Relaxed surfaces of InPt2Sn2 (P63/mmc)

Miller indices refer to the conventional cell with roughly a = 4.3 Å, c = 13.2 Å. A slab's termination, or an adsorbate's site, needn't be the most stable one. Unless it was free, the lattice is the bulk crystal's, which may come from another functional.

A (0001) slab (2 In, 4 Pt and 4 Sn atoms), relaxed in RPBE:
10
Lattice="4.4371 0 0 -2.2186 3.8427 0 0 0 25.7619" pbc="T T F"
Sn 2.219 1.281 7.3
Pt 0 2.562 8.175
In 0 0 9.57
Pt 0 2.562 11.008
Sn 2.219 1.281 11.908
Sn 0 2.562 13.854
Pt 2.219 1.281 14.754
In 0 0 16.192
Pt 2.219 1.281 17.587
Sn 0 2.562 18.462

A (0001) slab with C added as an adsorbate (1 C, 6 In, 12 Pt and 12 Sn atoms), relaxed in RPBE with the first 21 atoms held:
31
Lattice="0 7.6853 0 -6.6557 3.8427 0 0 0 25.7619" pbc="T T F"
Sn -2.219 1.281 6.05
Sn -4.437 5.124 6.05
Sn 0 5.124 6.05
Pt -4.437 2.562 6.925
Pt 0 2.562 6.925
Pt -2.219 6.404 6.925
In 0 0 8.32
In -2.219 3.843 8.32
In -4.437 7.685 8.32
Pt -4.437 2.562 9.758
Pt 0 2.562 9.758
Pt -2.219 6.404 9.758
Sn -2.219 1.281 10.658
Sn -4.437 5.124 10.658
Sn 0 5.124 10.658
Sn -4.437 2.562 12.604
Sn 0 2.562 12.604
Sn -2.219 6.404 12.604
Pt -2.219 1.281 13.504
Pt -4.437 5.124 13.504
Pt 0 5.124 13.504
In 0 7.593 14.773
In -2.234 3.859 14.98
In -4.421 7.701 14.98
Pt 0 5.116 16.328
Pt -1.916 1.295 16.371
Pt -4.74 5.138 16.371
C 0 1.503 16.729
Sn -2.317 6.321 17.148
Sn -4.339 10.163 17.148
Sn 0 3.187 18.249

A (0001) slab with C added as an adsorbate (1 C, 6 In, 12 Pt and 12 Sn atoms), relaxed in RPBE with the first 21 atoms held:
31
Lattice="0 7.6853 0 -6.6557 3.8427 0 0 0 25.7619" pbc="T T F"
Sn -2.219 1.281 6.05
Sn -4.437 5.124 6.05
Sn 0 5.124 6.05
Pt -4.437 2.562 6.925
Pt 0 2.562 6.925
Pt -2.219 6.404 6.925
In 0 0 8.32
In -2.219 3.843 8.32
In -4.437 7.685 8.32
Pt -4.437 2.562 9.758
Pt 0 2.562 9.758
Pt -2.219 6.404 9.758
Sn -2.219 1.281 10.658
Sn -4.437 5.124 10.658
Sn 0 5.124 10.658
Sn -4.437 2.562 12.604
Sn 0 2.562 12.604
Sn -2.219 6.404 12.604
Pt -2.219 1.281 13.504
Pt -4.437 5.124 13.504
Pt 0 5.124 13.504
In -2.223 3.862 14.946
In -4.432 7.704 14.946
In 0 0.018 14.967
Pt 0 5.001 16.311
Pt -4.305 5.194 16.362
Pt -2.351 9.037 16.362
Sn 0 2.411 17.16
Sn -4.461 2.756 17.534
Sn -2.195 6.599 17.534
C 0 6.145 17.881

A (0001) slab with C added as an adsorbate (1 C, 6 In, 12 Pt and 12 Sn atoms), relaxed in RPBE with the first 21 atoms held:
31
Lattice="0 7.6853 0 -6.6557 3.8427 0 0 0 25.7619" pbc="T T F"
Sn -2.219 1.281 6.05
Sn -4.437 5.124 6.05
Sn 0 5.124 6.05
Pt -4.437 2.562 6.925
Pt 0 2.562 6.925
Pt -2.219 6.404 6.925
In 0 0 8.32
In -2.219 3.843 8.32
In -4.437 7.685 8.32
Pt -4.437 2.562 9.758
Pt 0 2.562 9.758
Pt -2.219 6.404 9.758
Sn -2.219 1.281 10.658
Sn -4.437 5.124 10.658
Sn 0 5.124 10.658
Sn -4.437 2.562 12.604
Sn 0 2.562 12.604
Sn -2.219 6.404 12.604
Pt -2.219 1.281 13.504
Pt -4.437 5.124 13.504
Pt 0 5.124 13.504
In -2.192 3.827 14.987
In -4.437 7.716 14.987
In -0.027 7.67 14.987
Pt -4.437 5.124 16.255
Pt -2.219 1.281 16.39
Pt 0 5.124 16.39
Sn -0.073 2.604 17.501
Sn -2.146 6.446 17.501
Sn -4.437 10.163 17.501
C -4.437 5.124 18.145

A (0001) slab (6 In, 12 Pt and 12 Sn atoms), relaxed in RPBE with the first 21 atoms held:
30
Lattice="0 7.6853 0 -6.6557 3.8427 0 0 0 25.7619" pbc="T T F"
Sn -2.219 1.281 6.05
Sn -4.437 5.124 6.05
Sn 0 5.124 6.05
Pt -4.437 2.562 6.925
Pt 0 2.562 6.925
Pt -2.219 6.404 6.925
In 0 0 8.32
In -2.219 3.843 8.32
In -4.437 7.685 8.32
Pt -4.437 2.562 9.758
Pt 0 2.562 9.758
Pt -2.219 6.404 9.758
Sn -2.219 1.281 10.658
Sn -4.437 5.124 10.658
Sn 0 5.124 10.658
Sn -4.437 2.562 12.604
Sn 0 2.562 12.604
Sn -2.219 6.404 12.604
Pt -2.219 1.281 13.504
Pt -4.437 5.124 13.504
Pt 0 5.124 13.504
In 0 0.001 14.947
In -2.218 3.843 14.947
In -4.437 7.685 14.947
Pt -2.217 1.281 16.32
Pt -4.438 5.124 16.32
Pt 0 5.124 16.32
Sn -4.437 2.562 17.191
Sn 0 2.563 17.195
Sn -2.219 6.404 17.191

A (0001) slab with CH3 added as an adsorbate (1 C, 3 H, 6 In, 12 Pt and 12 Sn atoms), relaxed in RPBE with the first 21 atoms held:
34
Lattice="0 7.6853 0 -6.6557 3.8427 0 0 0 25.7619" pbc="T T F"
Sn -2.219 1.281 6.05
Sn -4.437 5.124 6.05
Sn 0 5.124 6.05
Pt -4.437 2.562 6.925
Pt 0 2.562 6.925
Pt -2.219 6.404 6.925
In 0 0 8.32
In -2.219 3.843 8.32
In -4.437 7.685 8.32
Pt -4.437 2.562 9.758
Pt 0 2.562 9.758
Pt -2.219 6.404 9.758
Sn -2.219 1.281 10.658
Sn -4.437 5.124 10.658
Sn 0 5.124 10.658
Sn -4.437 2.562 12.604
Sn 0 2.562 12.604
Sn -2.219 6.404 12.604
Pt -2.219 1.281 13.504
Pt -4.437 5.124 13.504
Pt 0 5.124 13.504
In -2.219 3.858 14.986
In -4.425 7.678 14.987
In -0.013 7.678 14.986
Pt -4.41 5.14 16.335
Pt -0.029 5.14 16.335
Pt -2.219 8.934 16.335
Sn -4.438 2.562 17.206
Sn -0.001 2.562 17.206
Sn -2.22 6.405 17.493
C -2.227 6.409 19.712
H -2.228 5.374 20.076
H -3.126 6.928 20.069
H -1.331 6.928 20.076

A (0001) slab with CH3 added as an adsorbate (1 C, 3 H, 6 In, 12 Pt and 12 Sn atoms), relaxed in RPBE with the first 21 atoms held:
34
Lattice="0 7.6853 0 -6.6557 3.8427 0 0 0 25.7619" pbc="T T F"
Sn -2.219 1.281 6.05
Sn -4.437 5.124 6.05
Sn 0 5.124 6.05
Pt -4.437 2.562 6.925
Pt 0 2.562 6.925
Pt -2.219 6.404 6.925
In 0 0 8.32
In -2.219 3.843 8.32
In -4.437 7.685 8.32
Pt -4.437 2.562 9.758
Pt 0 2.562 9.758
Pt -2.219 6.404 9.758
Sn -2.219 1.281 10.658
Sn -4.437 5.124 10.658
Sn 0 5.124 10.658
Sn -4.437 2.562 12.604
Sn 0 2.562 12.604
Sn -2.219 6.404 12.604
Pt -2.219 1.281 13.504
Pt -4.437 5.124 13.504
Pt 0 5.124 13.504
In -6.588 3.882 14.913
In -2.286 3.882 14.913
In -4.437 7.608 14.913
Pt -2.219 1.281 16.278
Pt 0 5.124 16.278
Pt -4.437 5.124 16.56
Sn -0.114 2.628 17.14
Sn -2.104 6.471 17.14
Sn -4.437 10.116 17.141
C -4.437 5.126 18.767
H -5.323 4.612 19.165
H -3.548 4.616 19.165
H -4.44 6.152 19.163
